Relaxed point defects in Mg9Ca2Rh4 (I4/mmm)

Each is one defect in a periodic cell, named by the atoms that it adds and removes. Nearby atoms may have rearranged, and its site needn't be the most stable one. Unless it was free, the lattice is the bulk crystal's, which may come from another functional.

One Rh vacancy (Ca8Mg36Rh15), relaxed in r2SCAN:
59
Lattice="-9.3154 0 0 0 -9.3154 0 0 0 13.2902" pbc="T T T"
Ca -7.427 -7.427 0
Ca -1.888 -7.427 0
Rh -4.658 -4.658 0
Rh 0 -4.658 0
Ca -7.427 -1.888 0
Ca -1.888 -1.888 0
Rh -4.658 0 0
Mg -4.658 -6.821 1.593
Mg -6.821 -4.658 1.593
Mg -2.494 -4.658 1.593
Mg -4.658 -2.494 1.593
Mg 0 -6.215 2.247
Mg 0 -3.101 2.247
Mg -6.215 0 2.247
Mg -3.101 0 2.247
Mg 0 0 2.768
Rh -7.008 -7.008 3.293
Rh -2.308 -7.008 3.293
Rh -7.008 -2.308 3.293
Rh -2.308 -2.308 3.293
Mg -4.658 -4.658 3.945
Mg -4.658 -7.696 4.421
Mg -7.696 -4.658 4.421
Mg -1.62 -4.658 4.421
Mg -4.658 -1.62 4.421
Mg 0 -7.144 5.043
Mg 0 -2.171 5.043
Mg -7.144 0 5.043
Mg -2.171 0 5.043
Ca -6.575 -6.575 6.645
Ca -2.74 -6.575 6.645
Rh -4.658 -4.658 6.645
Rh 0 -4.658 6.645
Ca -6.575 -2.74 6.645
Ca -2.74 -2.74 6.645
Rh -4.658 0 6.645
Rh 0 0 6.645
Mg 0 -7.144 8.247
Mg 0 -2.171 8.247
Mg -7.144 0 8.247
Mg -2.171 0 8.247
Mg -4.658 -7.696 8.87
Mg -7.696 -4.658 8.87
Mg -1.62 -4.658 8.87
Mg -4.658 -1.62 8.87
Mg -4.658 -4.658 9.345
Rh -7.008 -7.008 9.997
Rh -2.308 -7.008 9.997
Rh -7.008 -2.308 9.997
Rh -2.308 -2.308 9.997
Mg 0 0 10.522
Mg 0 -6.215 11.043
Mg 0 -3.101 11.043
Mg -6.215 0 11.043
Mg -3.101 0 11.043
Mg -4.658 -6.821 11.697
Mg -6.821 -4.658 11.697
Mg -2.494 -4.658 11.697
Mg -4.658 -2.494 11.697
